Relaxed structures: SrZr0.75Ge0.25O3/BiYO3 on LaInO3(001)

Each layer is strained to the substrate's lattice, and an alloy is one ordered cell. In a superlattice, the layers' middles were held while the interfaces relaxed.

Bulk SrZr0.75Ge0.25O3, strained in its (001) plane, started from a⁻a⁻c⁻ tilts (SrZr0.75Ge0.25O3), relaxed in r2SCAN:
{"group": "P-1", "cell": {"a": 5.839, "b": 5.839, "c": 7.986, "alpha": 90.08, "beta": 90.11, "gamma": 90.0}, "sites": [["Ge", "1h", 0.5, 0.5, 0.5], ["O", "2i", 0.0603, 0.0249, 0.2514], ["O", "2i", 0.2083, 0.2932, 0.9663], ["O", "2i", 0.2568, 0.263, 0.5313], ["O", "2i", 0.2626, 0.7432, 0.5196], ["O", "2i", 0.2941, 0.7929, 0.979], ["O", "2i", 0.4499, 0.494, 0.265], ["Sr", "2i", 0.0013, 0.486, 0.261], ["Sr", "2i", 0.4984, 0.9884, 0.2587], ["Zr", "1a", 0, 0, 0], ["Zr", "1b", 0, 0, 0.5], ["Zr", "1e", 0.5, 0.5, 0]]}

A superlattice of the two layers (11 Bi, 3 Ge, 72 O, 13 Sr, 11 Y and 10 Zr atoms), relaxed in r2SCAN:
120
Lattice="5.839 0 0 0 5.839 0 -0.0478 -0.0353 49.6026" pbc="T T T"
Zr 2.809 2.947 -0.002
Y 0.063 0.008 0.119
O 3.922 1.178 0.487
O 4.721 3.944 0.504
Bi 2.98 5.654 2.047
Bi 5.755 2.723 2.081
O 2.156 3.162 2.09
O 0.862 0.276 2.237
O 4.001 1.094 3.599
O 4.845 3.976 3.631
Y 5.834 0.006 4.314
Y 2.945 2.92 4.267
O 1.031 1.886 4.907
O 1.942 4.804 4.893
Bi 2.845 0.203 6.447
O 3.779 2.663 6.436
Bi 0.083 3.119 6.441
O 4.988 5.587 6.455
O 1.002 1.883 7.999
O 1.918 4.803 7.999
Y 0 0 8.6
Y 2.92 2.919 8.6
O 3.921 1.036 9.201
O 4.837 3.956 9.201
O 0.844 0.254 10.749
Bi 5.771 2.716 10.749
O 2.075 3.173 10.749
Bi 2.987 5.635 10.749
O 3.921 1.036 12.298
O 4.837 3.956 12.298
Y 0 0 12.899
Y 2.919 2.919 12.899
O 1.002 1.883 13.5
O 1.918 4.803 13.5
Bi 2.852 0.204 15.049
O 3.764 2.666 15.049
Bi 0.068 3.123 15.049
O 4.995 5.585 15.049
O 1.013 1.874 16.59
O 1.926 4.803 16.601
Y 0.004 -0.001 17.197
Y 2.921 2.916 17.194
O 3.935 1.045 17.826
O 4.86 3.938 17.786
O 0.844 0.235 19.339
Bi 5.771 2.721 19.345
O 2.058 3.175 19.332
Bi 2.973 5.622 19.338
O 4.794 3.917 20.887
O 3.775 0.911 21.029
Y 5.805 -0.007 21.501
Y 2.895 2.907 21.519
O 1.086 1.754 22.159
O 1.565 4.504 22.241
Bi 0.243 3.187 23.606
Sr 2.804 0.233 23.674
O 3.506 2.766 23.694
O 5.212 5.615 23.654
O 1.215 1.694 25.273
O 1.58 4.523 25.347
Zr 5.742 0.029 25.615
Zr 2.988 2.942 25.692
O 4.12 1.238 26.026
O 4.509 4.23 26.116
O 0.409 0.131 27.637
Sr -0.006 2.83 27.766
O 2.561 2.911 27.803
Sr 2.908 5.743 27.792
O 4.348 4.283 29.412
O 4.285 1.478 29.473
Zr -0.005 -0.011 29.629
Ge 2.895 2.906 29.656
O 1.532 4.349 29.841
O 1.477 1.537 29.909
O 3.205 2.927 31.523
Sr 2.914 0.067 31.579
Sr -0.027 2.993 31.554
O 5.474 5.702 31.623
O 1.199 1.698 33.362
O 1.699 4.616 33.462
Zr -0.018 -0.014 33.631
Zr 2.901 2.906 33.631
O 4.104 1.196 33.799
O 4.604 4.113 33.9
O 0.33 0.129 35.639
Sr -0.015 2.821 35.715
O 2.604 2.868 35.747
Sr 2.888 5.755 35.697
O 4.314 4.284 37.374
O 4.28 1.48 37.467
Zr -0.026 -0.019 37.624
Ge 2.894 2.901 37.624
O 1.508 4.321 37.781
O 1.473 1.517 37.874
O 3.183 2.933 39.501
Sr -0.037 2.98 39.532
Sr 2.899 0.046 39.551
O 5.457 5.672 39.609
O 1.177 1.693 41.364
O 1.681 4.61 41.44
Zr -0.036 -0.022 41.621
Zr 2.883 2.899 41.613
O 4.087 1.192 41.795
O 4.581 4.107 41.878
O 0.302 0.077 43.634
Sr -0.036 2.821 43.685
O 2.577 2.89 43.732
Sr 2.87 5.734 43.672
O 4.255 1.476 45.431
O 4.295 4.267 45.367
Zr 5.794 -0.002 45.64
Ge 2.878 2.915 45.605
O 1.436 1.538 45.842
O 1.513 4.336 45.798
Sr 5.746 3.012 47.444
Sr 2.894 0.098 47.469
O 3.197 2.866 47.507
O 5.382 5.655 47.606
O 1.079 1.872 49.268
O 1.92 4.748 49.376
